Relaxed point defects in SiNi3 (I4/mmm)

Each is one defect in a periodic cell, named by the atoms that it adds and removes. Nearby atoms may have rearranged, and its site needn't be the most stable one. Unless it was free, the lattice is the bulk crystal's, which may come from another functional.

One Ni vacancy (Ni47Si16), relaxed in r2SCAN:
63
Lattice="0 -7.0894 -6.6477 -7.0894 0 -6.6477 0 7.0894 -6.6477" pbc="T T T"
Ni -5.338 0 -18.088
Ni -5.338 0 -15.15
Ni -5.323 -3.563 -14.911
Ni -3.526 -1.766 -14.911
Ni -3.526 1.766 -14.911
Ni -5.323 3.563 -14.911
Ni -5.381 -1.708 -13.36
Ni -5.381 1.708 -13.36
Si -3.545 0 -13.295
Ni -5.381 -5.381 -13.231
Ni -1.708 -1.708 -13.231
Ni -1.708 1.708 -13.231
Ni -5.381 5.381 -13.231
Si 0 0 -13.15
Ni -5.323 -3.526 -11.68
Ni -3.563 -1.766 -11.68
Ni -5.342 0 -11.657
Ni -3.563 1.766 -11.68
Ni -5.323 3.526 -11.68
Ni 0 -1.751 -11.44
Ni -1.751 0 -11.44
Ni 0 1.751 -11.44
Si -1.776 -5.313 -9.972
Si -5.246 -5.246 -9.972
Ni -3.545 -3.545 -9.972
Si -5.313 -1.776 -9.972
Si -1.844 -1.844 -9.972
Ni -3.648 0 -9.972
Si -5.313 1.776 -9.972
Si -1.844 1.844 -9.972
Ni -3.545 3.545 -9.972
Si -5.246 5.246 -9.972
Si -1.776 5.313 -9.972
Ni 0 -1.751 -8.503
Ni -1.751 0 -8.503
Ni 0 1.751 -8.503
Ni -1.766 -3.563 -8.264
Ni -3.563 -1.766 -8.264
Ni -5.342 0 -8.286
Ni -3.563 1.766 -8.264
Ni -1.766 3.563 -8.264
Si 0 0 -6.793
Ni -1.708 -1.708 -6.712
Ni -1.708 1.708 -6.712
Si -3.545 -3.545 -6.648
Si 0 -3.545 -6.648
Si -3.545 0 -6.648
Si -3.545 3.545 -6.648
Si 0 3.545 -6.648
Ni -1.766 -3.526 -5.032
Ni -3.526 -1.766 -5.032
Ni 0 -1.748 -5.009
Ni -1.748 0 -5.009
Ni 0 1.748 -5.009
Ni -3.526 1.766 -5.032
Ni -1.766 3.526 -5.032
Ni 0 -3.441 -3.324
Ni -3.441 0 -3.324
Ni 0 0 -3.324
Ni 0 3.441 -3.324
Ni 0 -1.748 -1.638
Ni -1.748 0 -1.638
Ni 0 1.748 -1.638

One Si vacancy (Ni48Si15), relaxed in r2SCAN:
63
Lattice="0 -7.0894 -6.6477 -7.0894 0 -6.6477 0 7.0894 -6.6477" pbc="T T T"
Ni -5.334 0 -18.271
Si -5.319 -1.771 -16.612
Si -5.319 1.771 -16.612
Ni -5.31 0 -14.942
Ni -5.309 -1.781 -13.295
Si -3.494 0 -13.295
Ni -5.309 1.781 -13.295
Ni -3.55 -5.317 -11.636
Ni -5.317 -3.55 -11.636
Ni -1.772 -3.54 -11.636
Ni -3.54 -1.772 -11.636
Ni 0 -1.755 -11.624
Ni -5.31 0 -11.649
Ni -1.755 0 -11.624
Ni -3.54 1.772 -11.636
Ni 0 1.755 -11.624
Ni -5.317 3.55 -11.636
Ni -1.772 3.54 -11.636
Ni -3.55 5.317 -11.636
Ni -3.545 -3.545 -9.972
Si -5.319 -1.771 -9.979
Si -1.771 -1.771 -9.964
Ni -3.545 0 -9.972
Ni 0 0 -9.966
Si -5.319 1.771 -9.979
Si -1.771 1.771 -9.964
Ni -3.545 3.545 -9.972
Ni -3.54 -5.317 -8.307
Ni -5.317 -3.54 -8.307
Ni -1.772 -3.55 -8.307
Ni -3.55 -1.772 -8.307
Ni 0 -1.779 -8.295
Ni -5.334 0 -8.319
Ni -1.779 0 -8.295
Ni -3.55 1.772 -8.307
Ni 0 1.779 -8.295
Ni -5.317 3.54 -8.307
Ni -1.772 3.55 -8.307
Ni -3.54 5.317 -8.307
Ni -1.749 -5.34 -6.648
Si 0 -3.596 -6.648
Si -3.545 -3.545 -6.648
Ni -1.781 -1.781 -6.648
Ni -5.34 -1.749 -6.648
Si -3.596 0 -6.648
Si 0 0 -6.648
Ni -5.34 1.749 -6.648
Ni -1.781 1.781 -6.648
Si -3.545 3.545 -6.648
Si 0 3.596 -6.648
Ni -1.749 5.34 -6.648
Ni 0 -1.779 -5.001
Ni -1.779 0 -5.001
Ni 0 1.779 -5.001
Ni 0 -3.545 -3.324
Si -1.771 -1.771 -3.331
Ni -3.545 0 -3.324
Ni 0 0 -3.33
Si -1.771 1.771 -3.331
Ni 0 3.545 -3.324
Ni 0 -1.755 -1.672
Ni -1.755 0 -1.672
Ni 0 1.755 -1.672
